Relaxed structures from a DFT study of C2H2 adsorbed on Rh(111) precovered with 4.0 C per nm²

They can include metastable forms and reference structures, such as a clean host or a free molecule. Learned potentials proposed many of the starting structures, and made any amorphous part.

A slab (C6H2Rh64), relaxed in rev-vdW-DF2 with the first 32 atoms held:
72
Lattice="10.7803 0 0 -5.3901 9.336 0 0 0 22.5" pbc="T T F"
Rh 0 1.556 6
Rh 2.695 1.556 6
Rh 5.39 1.556 6
Rh 8.085 1.556 6
Rh -1.347 3.89 6
Rh 1.347 3.89 6
Rh 4.043 3.89 6
Rh 6.738 3.89 6
Rh -2.695 6.224 6
Rh 0 6.224 6
Rh 2.695 6.224 6
Rh 5.39 6.224 6
Rh -4.043 8.558 6
Rh -1.348 8.558 6
Rh 1.348 8.558 6
Rh 4.043 8.558 6
Rh 1.347 0.778 8.2
Rh 4.043 0.778 8.2
Rh 6.738 0.778 8.2
Rh 9.433 0.778 8.2
Rh 0 3.112 8.2
Rh 2.695 3.112 8.2
Rh 5.39 3.112 8.2
Rh 8.085 3.112 8.2
Rh -1.347 5.446 8.2
Rh 1.347 5.446 8.2
Rh 4.043 5.446 8.2
Rh 6.738 5.446 8.2
Rh -2.695 7.78 8.2
Rh 0 7.78 8.2
Rh 2.695 7.78 8.2
Rh 5.39 7.78 8.2
Rh 0.002 0.004 10.349
Rh 5.38 4.671 10.348
Rh 2.689 0.013 10.365
Rh 8.094 0.002 10.37
Rh -1.343 2.333 10.373
Rh 1.345 2.327 10.367
Rh 4.037 2.338 10.376
Rh 6.722 2.333 10.388
Rh -2.696 4.686 10.384
Rh 0.006 4.675 10.362
Rh 2.683 4.684 10.385
Rh -4.039 6.999 10.37
Rh -1.335 6.995 10.38
Rh 1.344 6.999 10.355
Rh 4.051 7.007 10.371
Rh -0.015 9.327 10.37
Rh -2.671 6.28 12.538
Rh 0.014 1.604 12.602
Rh 2.733 1.59 12.629
Rh 8.046 1.591 12.552
Rh -1.422 3.846 12.601
Rh 1.391 3.833 12.608
Rh 4.009 3.893 12.626
Rh 6.778 3.861 12.61
Rh 2.749 6.232 12.589
Rh 5.419 6.267 12.603
Rh -3.964 8.532 12.612
Rh -1.365 8.567 12.617
Rh 4.018 8.559 12.603
Rh 1.38 8.655 12.591
Rh 5.402 1.541 12.679
Rh -0.012 6.241 12.729
C 0.027 0.002 13.593
C -0.027 4.529 13.633
C 5.415 4.695 13.628
C 1.477 7.115 13.637
C 4.564 0.287 14.234
C 3.92 1.512 14.244
H 3.85 2.219 15.078
H -0.28 9.154 15.06

A slab (C6H2Rh64), relaxed in rev-vdW-DF2 with the first 32 atoms held:
72
Lattice="10.7803 0 0 -5.3901 9.336 0 0 0 22.5" pbc="T T F"
Rh 0 1.556 6
Rh 2.695 1.556 6
Rh 5.39 1.556 6
Rh 8.085 1.556 6
Rh -1.347 3.89 6
Rh 1.347 3.89 6
Rh 4.043 3.89 6
Rh 6.738 3.89 6
Rh -2.695 6.224 6
Rh 0 6.224 6
Rh 2.695 6.224 6
Rh 5.39 6.224 6
Rh -4.043 8.558 6
Rh -1.348 8.558 6
Rh 1.348 8.558 6
Rh 4.043 8.558 6
Rh 1.347 0.778 8.2
Rh 4.043 0.778 8.2
Rh 6.738 0.778 8.2
Rh 9.433 0.778 8.2
Rh 0 3.112 8.2
Rh 2.695 3.112 8.2
Rh 5.39 3.112 8.2
Rh 8.085 3.112 8.2
Rh -1.347 5.446 8.2
Rh 1.347 5.446 8.2
Rh 4.043 5.446 8.2
Rh 6.738 5.446 8.2
Rh -2.695 7.78 8.2
Rh 0 7.78 8.2
Rh 2.695 7.78 8.2
Rh 5.39 7.78 8.2
Rh 8.081 0.007 10.347
Rh 4.033 2.333 10.347
Rh 5.387 0.007 10.375
Rh 10.771 0.001 10.372
Rh -1.337 2.325 10.376
Rh 1.354 2.341 10.367
Rh 6.728 2.339 10.369
Rh -2.686 4.681 10.418
Rh -0.002 4.667 10.368
Rh 2.692 4.664 10.361
Rh 5.407 4.662 10.384
Rh -4.041 7.008 10.362
Rh -1.36 7.002 10.353
Rh 1.351 7.012 10.368
Rh 4.04 7.01 10.371
Rh -2.694 9.322 10.39
Rh 6.755 3.893 12.538
Rh 2.68 6.182 12.541
Rh 2.621 1.549 12.63
Rh 0.002 1.586 12.611
Rh 5.399 1.57 12.601
Rh 8.05 1.623 12.609
Rh 1.312 3.925 12.635
Rh 4.007 3.952 12.612
Rh 0.068 6.211 12.588
Rh 5.295 6.192 12.603
Rh 1.31 8.541 12.594
Rh 4.055 8.544 12.594
Rh -4.094 8.646 12.62
Rh -1.344 8.618 12.599
Rh -1.374 3.874 12.679
Rh -2.717 6.212 12.732
C 8.066 0.011 13.602
C 4.019 2.346 13.622
C -1.22 7.074 13.635
C 6.568 7.068 13.643
C -0.534 2.62 14.243
C 0.105 3.845 14.243
H -1.073 2.147 15.072
H 0.174 4.558 15.073

A slab (C6H2Rh64), relaxed in rev-vdW-DF2 with the first 32 atoms held:
72
Lattice="10.7803 0 0 -5.3901 9.336 0 0 0 22.5" pbc="T T F"
Rh 0 1.556 6
Rh 2.695 1.556 6
Rh 5.39 1.556 6
Rh 8.085 1.556 6
Rh -1.347 3.89 6
Rh 1.347 3.89 6
Rh 4.043 3.89 6
Rh 6.738 3.89 6
Rh -2.695 6.224 6
Rh 0 6.224 6
Rh 2.695 6.224 6
Rh 5.39 6.224 6
Rh -4.043 8.558 6
Rh -1.348 8.558 6
Rh 1.348 8.558 6
Rh 4.043 8.558 6
Rh 1.347 0.778 8.2
Rh 4.043 0.778 8.2
Rh 6.738 0.778 8.2
Rh 9.433 0.778 8.2
Rh 0 3.112 8.2
Rh 2.695 3.112 8.2
Rh 5.39 3.112 8.2
Rh 8.085 3.112 8.2
Rh -1.347 5.446 8.2
Rh 1.347 5.446 8.2
Rh 4.043 5.446 8.2
Rh 6.738 5.446 8.2
Rh -2.695 7.78 8.2
Rh 0 7.78 8.2
Rh 2.695 7.78 8.2
Rh 5.39 7.78 8.2
Rh -1.346 7.012 10.35
Rh 4.034 7.012 10.343
Rh 8.087 0.006 10.379
Rh 10.775 0.005 10.365
Rh 1.347 2.343 10.376
Rh 4.047 2.329 10.374
Rh 6.735 2.335 10.4
Rh 9.418 2.335 10.363
Rh 0.007 4.663 10.373
Rh 2.7 4.676 10.365
Rh 5.376 4.672 10.374
Rh 8.083 4.664 10.366
Rh -4.046 7.022 10.38
Rh 1.346 7.008 10.364
Rh -2.694 9.332 10.355
Rh 0.006 9.332 10.375
Rh 1.355 3.938 12.538
Rh 6.721 3.97 12.525
Rh -4.032 8.63 12.523
Rh 0.056 1.545 12.612
Rh 2.663 1.574 12.628
Rh 4.041 3.89 12.626
Rh -1.343 3.965 12.601
Rh -2.758 6.214 12.611
Rh 0.043 6.222 12.601
Rh 2.643 6.206 12.601
Rh 5.431 6.202 12.604
Rh -1.387 8.637 12.603
Rh 1.335 8.553 12.635
Rh 4.081 8.593 12.594
Rh 5.34 1.606 12.806
Rh 8.073 1.592 12.775
C -1.363 7.043 13.591
C 4.04 7.017 13.604
C -1.216 2.435 13.663
C 6.724 0.658 13.769
C 3.148 2.691 14.216
C 4.534 2.722 14.3
H 2.445 2.997 15.002
H 5.143 3.013 15.162

A slab (C6H2Rh64), relaxed in rev-vdW-DF2 with the first 32 atoms held:
72
Lattice="10.7803 0 0 -5.3901 9.336 0 0 0 22.5" pbc="T T F"
Rh 0 1.556 6
Rh 2.695 1.556 6
Rh 5.39 1.556 6
Rh 8.085 1.556 6
Rh -1.347 3.89 6
Rh 1.347 3.89 6
Rh 4.043 3.89 6
Rh 6.738 3.89 6
Rh -2.695 6.224 6
Rh 0 6.224 6
Rh 2.695 6.224 6
Rh 5.39 6.224 6
Rh -4.043 8.558 6
Rh -1.348 8.558 6
Rh 1.348 8.558 6
Rh 4.043 8.558 6
Rh 1.347 0.778 8.2
Rh 4.043 0.778 8.2
Rh 6.738 0.778 8.2
Rh 9.433 0.778 8.2
Rh 0 3.112 8.2
Rh 2.695 3.112 8.2
Rh 5.39 3.112 8.2
Rh 8.085 3.112 8.2
Rh -1.347 5.446 8.2
Rh 1.347 5.446 8.2
Rh 4.043 5.446 8.2
Rh 6.738 5.446 8.2
Rh -2.695 7.78 8.2
Rh 0 7.78 8.2
Rh 2.695 7.78 8.2
Rh 5.39 7.78 8.2
Rh 5.392 0.014 10.353
Rh 8.085 0.009 10.378
Rh 1.344 2.331 10.368
Rh 4.036 2.333 10.371
Rh 6.728 2.334 10.392
Rh 9.426 2.329 10.352
Rh 0.007 4.658 10.358
Rh 2.702 4.677 10.363
Rh 5.385 4.685 10.4
Rh 8.064 4.662 10.373
Rh -1.348 7.013 10.366
Rh 1.344 7.02 10.372
Rh 4.047 7.009 10.354
Rh 6.727 7.011 10.362
Rh -2.679 9.334 10.377
Rh 5.387 9.323 10.391
Rh 1.338 3.918 12.524
Rh 6.729 3.898 12.518
Rh -0.007 6.177 12.538
Rh 0.044 1.548 12.633
Rh 2.646 1.594 12.615
Rh 8.047 1.557 12.618
Rh 4.032 3.886 12.625
Rh -1.341 3.952 12.605
Rh -2.621 6.194 12.6
Rh 2.601 6.182 12.589
Rh -1.376 8.537 12.598
Rh 1.37 8.541 12.6
Rh -4.006 8.648 12.624
Rh 4.024 8.605 12.608
Rh 5.381 1.617 12.744
Rh 5.389 6.213 12.725
C -1.354 2.349 13.623
C 3.881 7.049 13.635
C -3.901 7.066 13.64
C -0.001 9.235 13.652
C 3.205 2.663 14.218
C 4.593 2.721 14.268
H 2.521 2.965 15.021
H 5.21 3.018 15.124

A slab (C6H2Rh64), relaxed in rev-vdW-DF2 with the first 32 atoms held:
72
Lattice="10.7803 0 0 -5.3901 9.336 0 0 0 22.5" pbc="T T F"
Rh 0 1.556 6
Rh 2.695 1.556 6
Rh 5.39 1.556 6
Rh 8.085 1.556 6
Rh -1.347 3.89 6
Rh 1.347 3.89 6
Rh 4.043 3.89 6
Rh 6.738 3.89 6
Rh -2.695 6.224 6
Rh 0 6.224 6
Rh 2.695 6.224 6
Rh 5.39 6.224 6
Rh -4.043 8.558 6
Rh -1.348 8.558 6
Rh 1.348 8.558 6
Rh 4.043 8.558 6
Rh 1.347 0.778 8.2
Rh 4.043 0.778 8.2
Rh 6.738 0.778 8.2
Rh 9.433 0.778 8.2
Rh 0 3.112 8.2
Rh 2.695 3.112 8.2
Rh 5.39 3.112 8.2
Rh 8.085 3.112 8.2
Rh -1.347 5.446 8.2
Rh 1.347 5.446 8.2
Rh 4.043 5.446 8.2
Rh 6.738 5.446 8.2
Rh -2.695 7.78 8.2
Rh 0 7.78 8.2
Rh 2.695 7.78 8.2
Rh 5.39 7.78 8.2
Rh 8.077 0.002 10.347
Rh -0.005 4.675 10.335
Rh -0.002 0.005 10.371
Rh 2.707 -0.001 10.373
Rh 5.387 0.007 10.377
Rh 1.35 2.335 10.361
Rh 4.041 2.343 10.355
Rh 6.723 2.33 10.365
Rh 9.432 2.322 10.373
Rh 2.697 4.663 10.386
Rh 5.388 4.666 10.385
Rh 8.079 4.665 10.368
Rh -1.343 7.001 10.367
Rh 1.346 7.008 10.37
Rh 4.033 7.015 10.36
Rh 6.731 7.008 10.362
Rh 6.793 3.903 12.53
Rh 2.65 1.534 12.588
Rh 5.42 1.52 12.592
Rh 0.025 1.589 12.589
Rh 8.06 1.617 12.597
Rh -1.416 3.906 12.628
Rh 1.331 3.889 12.577
Rh 0.027 6.19 12.607
Rh 2.661 6.213 12.642
Rh 1.289 8.497 12.605
Rh 4.092 8.567 12.586
Rh -2.732 6.175 12.65
Rh 5.411 6.23 12.666
Rh -1.315 8.525 12.661
Rh -4.096 8.594 12.663
Rh 4.061 3.902 12.762
C 8.077 0.005 13.583
C 4.031 2.202 13.653
C -2.717 7.763 13.676
C 4.023 5.587 13.755
C -0.024 3.175 14.058
C -0.019 4.59 14.054
H -0.019 2.589 14.988
H -0.006 5.184 14.98
